Relaxed structures: F-43m TiCoSb(110) on P21/c Pb2O3(10-1)

2 cells of TiCoSb(110) on 1 of Pb2O3(10-1), with [001] along [010]; the film is strained by +2.8% and −3.1% in the plane and −0.1% along its normal. The learned potential PET-MAD placed the film on the substrate, for up to three pairs of terminations. DFT then relaxed up to 6 Å on each side of the interface, with the rest of the substrate held and the rest of the film rigid, and the same atoms of each slab alone.

The interface (22 Co, 42 O, 28 Pb, 22 Sb and 22 Ti atoms), relaxed in r2SCAN+rVV10:
136
Lattice="5.6587 0 0 0 8.4903 0 0 0 57.6" pbc="T T F"
O 2.231 5.737 6.597
O 4.984 4.028 6.822
O 2.038 2.291 7.146
Pb 4.127 1.865 7.542
Pb 4.07 5.79 7.613
Pb 1.277 4.136 7.716
Pb 1.31 7.993 7.694
O 3.527 7.78 8.218
O 0.301 6.036 8.611
O 3.042 4.652 9.113
O 0.344 3.166 9.506
O 3.415 1.761 9.862
O 0.763 0.101 9.983
Pb 4.247 8.078 10.567
Pb 4.229 3.64 10.673
Pb 1.449 1.859 10.934
Pb 1.471 5.864 11.019
O 4.933 5.425 11.523
O 2.313 3.706 11.711
O 5.278 2.354 12.129
O 2.448 0.835 12.679
O 5.142 7.973 13.097
O 2.111 6.283 13.345
Pb 4.269 1.357 13.828
Pb 4.3 5.807 13.8
Pb 1.359 3.631 14.214
Pb 1.39 8.081 14.187
O 3.547 3.155 14.67
O 0.516 1.465 14.917
O 3.211 0.113 15.335
O 0.381 7.084 15.885
O 3.346 5.732 16.304
O 0.718 4.042 16.551
Pb 4.188 3.566 17.007
Pb 4.219 7.606 17.034
Pb 1.47 1.39 17.42
Pb 1.439 5.84 17.393
O 4.94 0.914 17.876
O 2.313 7.714 18.123
O 5.278 6.362 18.541
O 2.448 4.843 19.091
O 5.142 3.491 19.51
O 2.111 1.801 19.757
Pb 4.3 1.325 20.213
Pb 4.269 5.365 20.24
Pb 1.39 3.599 20.599
Pb 1.359 7.639 20.626
O 3.547 7.163 21.082
O 0.516 5.473 21.329
O 3.211 4.121 21.748
O 0.381 2.602 22.298
O 3.346 1.25 22.716
O 0.651 7.934 23.034
Pb 4.238 3.181 23.433
Pb 4.102 7.555 23.378
Pb 1.399 5.541 23.68
Pb 1.419 1.316 23.787
O 4.914 5.062 24.275
O 2.375 3.17 24.669
O 5.387 2.109 25.005
O 2.09 0.409 25.673
O 1.834 5.552 26.14
O 4.718 7.443 26.147
Pb 4.067 5.362 26.527
Pb 1.202 3.316 26.583
Pb 3.993 0.997 26.686
Pb 1.126 7.449 27.179
O 3.161 0.169 28.941
O 3.167 6.156 28.885
O 3.539 3.168 29.224
Ti 3.575 4.895 30.042
Co 2.146 7.404 29.982
Ti 3.574 1.457 30.077
Sb 0.642 1.014 30.25
Sb 0.644 5.327 30.242
Co 1.881 3.169 30.429
Sb 3.379 7.415 32.21
Co 4.777 1.027 32.294
Ti 0.521 3.174 32.28
Co 4.782 5.322 32.291
Ti 0.532 7.414 32.263
Sb 3.381 3.18 32.438
Co 1.946 7.418 34.319
Sb 0.544 1.049 34.36
Ti 3.363 1.018 34.36
Co 1.923 3.174 34.403
Sb 0.544 5.298 34.361
Ti 3.363 5.33 34.362
Co 4.763 1.052 36.423
Ti 0.533 3.175 36.423
Sb 3.373 3.173 36.421
Co 4.763 5.297 36.423
Ti 0.533 7.42 36.423
Sb 3.373 7.418 36.421
Sb 0.544 1.051 38.484
Ti 3.362 1.052 38.486
Co 1.933 3.174 38.486
Sb 0.544 5.296 38.484
Ti 3.362 5.297 38.486
Co 1.933 7.419 38.486
Co 4.763 1.052 40.55
Ti 0.533 3.175 40.549
Sb 3.373 3.173 40.547
Co 4.763 5.297 40.55
Ti 0.533 7.42 40.549
Sb 3.373 7.418 40.547
Sb 0.544 1.051 42.611
Ti 3.362 1.052 42.612
Co 1.933 3.174 42.613
Sb 0.544 5.296 42.611
Ti 3.362 5.297 42.612
Co 1.933 7.419 42.613
Co 4.763 1.052 44.676
Ti 0.533 3.175 44.675
Sb 3.373 3.173 44.674
Co 4.763 5.297 44.676
Ti 0.533 7.42 44.675
Sb 3.373 7.418 44.674
Sb 0.539 1.052 46.742
Ti 3.358 1.053 46.707
Co 1.923 3.174 46.702
Sb 0.539 5.297 46.742
Ti 3.358 5.298 46.707
Co 1.923 7.419 46.702
Sb 3.376 3.175 48.733
Sb 3.376 7.42 48.733
Co 4.71 1.053 48.776
Co 4.71 5.298 48.776
Ti 0.545 3.176 48.852
Ti 0.545 7.421 48.852
Ti 3.274 1.055 50.667
Co 1.846 3.175 50.674
Ti 3.274 5.3 50.667
Co 1.846 7.42 50.674
Sb 0.424 1.051 51.015
Sb 0.424 5.296 51.015

The strained slab of F-43m TiCoSb(110) alone (22 Co, 22 Sb and 22 Ti atoms), relaxed in r2SCAN+rVV10:
66
Lattice="5.6587 0 0 0 8.4903 0 0 0 34.56" pbc="T T F"
Sb 0.32 1.05 6.738
Sb 0.32 5.295 6.738
Co 1.814 3.172 7.149
Co 1.814 7.418 7.149
Ti 3.185 1.05 7.162
Ti 3.185 5.295 7.162
Co 4.679 1.05 9.014
Ti 0.541 3.173 8.96
Co 4.679 5.295 9.014
Ti 0.541 7.418 8.96
Sb 3.369 3.172 9.085
Sb 3.369 7.418 9.086
Ti 3.316 1.05 11.107
Sb 0.498 1.05 11.076
Co 1.903 3.173 11.108
Sb 0.498 5.295 11.076
Ti 3.316 5.295 11.107
Co 1.903 7.418 11.108
Co 4.731 1.05 13.157
Ti 0.501 3.173 13.157
Sb 3.341 3.172 13.155
Co 4.731 5.295 13.157
Ti 0.501 7.418 13.157
Sb 3.341 7.417 13.155
Sb 0.512 1.049 15.218
Ti 3.33 1.051 15.22
Co 1.901 3.172 15.22
Sb 0.512 5.294 15.218
Ti 3.33 5.296 15.22
Co 1.901 7.418 15.22
Co 4.731 1.05 17.283
Ti 0.501 3.173 17.283
Sb 3.341 3.172 17.281
Co 4.731 5.295 17.283
Ti 0.501 7.418 17.283
Sb 3.341 7.417 17.281
Sb 0.512 1.049 19.344
Ti 3.33 1.051 19.346
Co 1.901 3.172 19.346
Sb 0.512 5.294 19.344
Ti 3.33 5.296 19.346
Co 1.901 7.418 19.346
Co 4.731 1.05 21.409
Ti 0.501 3.173 21.409
Sb 3.341 3.172 21.407
Co 4.731 5.295 21.409
Ti 0.501 7.418 21.409
Sb 3.341 7.417 21.407
Ti 3.326 1.051 23.441
Co 1.891 3.172 23.435
Ti 3.326 5.296 23.441
Co 1.891 7.417 23.435
Sb 0.507 1.05 23.475
Sb 0.507 5.295 23.475
Co 4.678 1.052 25.509
Sb 3.344 3.174 25.466
Co 4.678 5.297 25.509
Sb 3.344 7.419 25.466
Ti 0.513 3.174 25.586
Ti 0.513 7.419 25.586
Ti 3.242 1.053 27.401
Co 1.814 3.173 27.408
Ti 3.242 5.298 27.401
Co 1.814 7.418 27.408
Sb 0.392 1.049 27.748
Sb 0.392 5.295 27.748
